Relaxed crystal structures

Ca2BC2 (I4/mmm), relaxed in PBE:
{"group": "I4/mmm", "cell": {"a": 3.678, "c": 11.498}, "sites": [["Ca", "4e", 0, 0, 0.3506], ["B", "2a", 0, 0, 0], ["C", "4e", 0, 0, 0.1264]]}

Ca2WC2 (Pnma), relaxed in r2SCAN:
{"group": "Pnma", "cell": {"a": 6.893, "b": 5.227, "c": 10.494}, "sites": [["Ca", "4c", 0.0591, 0.25, 0.201], ["Ca", "4c", 0.1679, 0.25, 0.5444], ["W", "4c", 0.2256, 0.25, 0.8454], ["C", "4c", 0.2944, 0.25, 0.0188], ["C", "4c", 0.4513, 0.25, 0.7303]]}

LiB2C2 (Pbcn), relaxed in r2SCAN:
{"group": "Pbcn", "cell": {"a": 7.258, "b": 5.358, "c": 4.687}, "sites": [["Li", "4c", 0, 0.1497, 0.25], ["B", "8d", 0.2476, 0.1243, 0.5854], ["C", "8d", 0.243, 0.1254, 0.916]]}

Ca2IrC2 (Pnma), relaxed in r2SCAN:
{"group": "Pnma", "cell": {"a": 6.367, "b": 5.188, "c": 10.295}, "sites": [["Ca", "4c", 0.027, 0.25, 0.2258], ["Ca", "4c", 0.1995, 0.25, 0.5533], ["Ir", "4c", 0.2333, 0.25, 0.8544], ["C", "4c", 0.2865, 0.25, 0.0316], ["C", "4c", 0.4733, 0.25, 0.7422]]}

Ba2IrC2 (Pnma), relaxed in PBE:
{"group": "Pnma", "cell": {"a": 6.549, "b": 5.721, "c": 12.385}, "sites": [["Ba", "4c", 0.0641, 0.25, 0.1861], ["Ba", "4c", 0.2045, 0.25, 0.5463], ["Ir", "4c", 0.2276, 0.25, 0.8309], ["C", "4c", 0.2383, 0.25, 0.9815], ["C", "4c", 0.4796, 0.25, 0.752]]}

La2OsC2 (Pnma), relaxed in r2SCAN:
{"group": "Pnma", "cell": {"a": 6.554, "b": 5.535, "c": 10.386}, "sites": [["La", "4c", 0.0183, 0.25, 0.2228], ["La", "4c", 0.2046, 0.25, 0.5458], ["Os", "4c", 0.2378, 0.25, 0.8543], ["C", "4c", 0.3053, 0.25, 0.0326], ["C", "4c", 0.4795, 0.25, 0.7459]]}

Lu2RuC2 (Pnma), relaxed in PBE:
{"group": "Pnma", "cell": {"a": 6.38, "b": 4.953, "c": 9.556}, "sites": [["Lu", "4c", 0.0314, 0.25, 0.2153], ["Lu", "4c", 0.1708, 0.25, 0.5572], ["Ru", "4c", 0.2125, 0.25, 0.8691], ["C", "4c", 0.3315, 0.25, 0.0598], ["C", "4c", 0.4475, 0.25, 0.7418]]}

Lu2RuC2 (Pnma), relaxed in r2SCAN:
{"group": "Pnma", "cell": {"a": 6.36, "b": 4.93, "c": 9.527}, "sites": [["Lu", "4c", 0.0317, 0.25, 0.2146], ["Lu", "4c", 0.1702, 0.25, 0.5575], ["Ru", "4c", 0.2124, 0.25, 0.8686], ["C", "4c", 0.3309, 0.25, 0.0592], ["C", "4c", 0.4472, 0.25, 0.7418]]}
